Relaxed crystal structures

Ta2ReIr (Fm-3m), relaxed in r2SCAN:
{"group": "Fm-3m", "cell": {"a": 6.371}, "sites": [["Ta", "8c", 0.25, 0.25, 0.25], ["Ir", "4a", 0, 0, 0], ["Re", "4b", 0.5, 0.5, 0.5]]}

ScTaRe2 (Fm-3m), relaxed in r2SCAN:
{"group": "Fm-3m", "cell": {"a": 6.405}, "sites": [["Re", "8c", 0.25, 0.25, 0.25], ["Sc", "4a", 0, 0, 0], ["Ta", "4b", 0.5, 0.5, 0.5]]}

WMoRe2 (Fm-3m), relaxed in r2SCAN:
{"group": "Fm-3m", "cell": {"a": 6.254}, "sites": [["Re", "8c", 0.25, 0.25, 0.25], ["Mo", "4a", 0, 0, 0], ["W", "4b", 0.5, 0.5, 0.5]]}

TaReRu2 (Fm-3m), relaxed in r2SCAN:
{"group": "Fm-3m", "cell": {"a": 6.249}, "sites": [["Ru", "8c", 0.25, 0.25, 0.25], ["Ta", "4a", 0, 0, 0], ["Re", "4b", 0.5, 0.5, 0.5]]}

TaRe3 (Fm-3m), relaxed in r2SCAN:
{"group": "Fm-3m", "cell": {"a": 6.278}, "sites": [["Re", "8c", 0.25, 0.25, 0.25], ["Ta", "4a", 0, 0, 0], ["Re", "4b", 0.5, 0.5, 0.5]]}

RePd7 (Fm-3m), relaxed in r2SCAN:
{"group": "Fm-3m", "cell": {"a": 7.797}, "sites": [["Re", "4a", 0, 0, 0], ["Pd", "4b", 0.5, 0.5, 0.5], ["Pd", "24d", 0, 0.25, 0.25]]}

Ta2ReAl (Fm-3m), relaxed in r2SCAN:
{"group": "Fm-3m", "cell": {"a": 6.39}, "sites": [["Ta", "8c", 0.25, 0.25, 0.25], ["Al", "4a", 0, 0, 0], ["Re", "4b", 0.5, 0.5, 0.5]]}

V2ReIr (Fm-3m), relaxed in r2SCAN:
{"group": "Fm-3m", "cell": {"a": 6.05}, "sites": [["V", "8c", 0.25, 0.25, 0.25], ["Ir", "4a", 0, 0, 0], ["Re", "4b", 0.5, 0.5, 0.5]]}

V2ReIr (Fm-3m), no spin, relaxed in r2SCAN:
{"group": "Fm-3m", "cell": {"a": 6.032}, "sites": [["V", "8c", 0.25, 0.25, 0.25], ["Ir", "4a", 0, 0, 0], ["Re", "4b", 0.5, 0.5, 0.5]]}

Nb2ReIr (Fm-3m), relaxed in r2SCAN:
{"group": "Fm-3m", "cell": {"a": 6.378}, "sites": [["Nb", "8c", 0.25, 0.25, 0.25], ["Ir", "4a", 0, 0, 0], ["Re", "4b", 0.5, 0.5, 0.5]]}
